Relaxed crystal structures

Li2TlBi (P63/mmc), relaxed in r2SCAN+rVV10:
{"group": "P6_3/mmc", "cell": {"a": 4.939, "c": 8.534}, "sites": [["Li", "4f", "1/3", "2/3", 0.5932], ["Tl", "2a", 0, 0, 0], ["Bi", "2c", "1/3", "2/3", 0.25]]}

Li2TlBi (P63/mmc), relaxed in r2SCAN+rVV10:
{"group": "P6_3/mmc", "cell": {"a": 4.97, "c": 16.912}, "sites": [["Li", "4e", 0, 0, 0.17], ["Li", "4f", "1/3", "2/3", 0.0576], ["Tl", "4f", "1/3", "2/3", 0.6343], ["Bi", "2a", 0, 0, 0], ["Bi", "2c", "1/3", "2/3", 0.25]]}

Li4Tl2BiSb (P63/mmc), relaxed in r2SCAN+rVV10:
{"group": "P6_3/mmc", "cell": {"a": 4.937, "c": 16.808}, "sites": [["Li", "4e", 0, 0, 0.168], ["Li", "4f", "1/3", "2/3", 0.053], ["Tl", "4f", "1/3", "2/3", 0.6349], ["Sb", "2a", 0, 0, 0], ["Bi", "2c", "1/3", "2/3", 0.25]]}

Li4TlInBi2 (P-3m1), relaxed in r2SCAN+rVV10:
{"group": "P-3m1", "cell": {"a": 4.934, "c": 16.92}, "sites": [["Li", "2c", 0, 0, 0.1694], ["Li", "2c", 0, 0, 0.3302], ["Li", "2d", "1/3", "2/3", 0.06], ["Li", "2d", "1/3", "2/3", 0.4425], ["In", "2d", "1/3", "2/3", 0.8698], ["Tl", "2d", "1/3", "2/3", 0.6359], ["Bi", "1a", 0, 0, 0], ["Bi", "1b", 0, 0, 0.5], ["Bi", "2d", "1/3", "2/3", 0.2465]]}

Li8Tl4Bi3Sb (P-3m1), relaxed in r2SCAN+rVV10:
{"group": "P-3m1", "cell": {"a": 4.956, "c": 16.869}, "sites": [["Li", "2c", 0, 0, 0.1661], ["Li", "2c", 0, 0, 0.328], ["Li", "2d", "1/3", "2/3", 0.0521], ["Li", "2d", "1/3", "2/3", 0.4418], ["Tl", "2d", "1/3", "2/3", 0.8641], ["Tl", "2d", "1/3", "2/3", 0.6338], ["Sb", "1a", 0, 0, 0], ["Bi", "1b", 0, 0, 0.5], ["Bi", "2d", "1/3", "2/3", 0.2492]]}

Li2TlBi (R-3m), relaxed in r2SCAN+rVV10:
{"group": "R-3m", "cell": {"a": 4.969, "c": 38.114}, "sites": [["Li", "6c", 0, 0, 0.0751], ["Li", "6c", 0, 0, 0.1459], ["Li", "6c", 0, 0, 0.3082], ["Tl", "6c", 0, 0, 0.3934], ["Tl", "3b", 0, 0, 0.5], ["Bi", "3a", 0, 0, 0], ["Bi", "6c", 0, 0, 0.2231]]}

NaLi3Tl2Bi2 (P-3m1), relaxed in r2SCAN+rVV10:
{"group": "P-3m1", "cell": {"a": 5.107, "c": 16.987}, "sites": [["Li", "2c", 0, 0, 0.1686], ["Li", "2c", 0, 0, 0.3314], ["Na", "2d", "1/3", "2/3", 0.0598], ["Li", "2d", "1/3", "2/3", 0.4415], ["Tl", "2d", "1/3", "2/3", 0.8519], ["Tl", "2d", "1/3", "2/3", 0.6298], ["Bi", "1a", 0, 0, 0], ["Bi", "1b", 0, 0, 0.5], ["Bi", "2d", "1/3", "2/3", 0.2566]]}
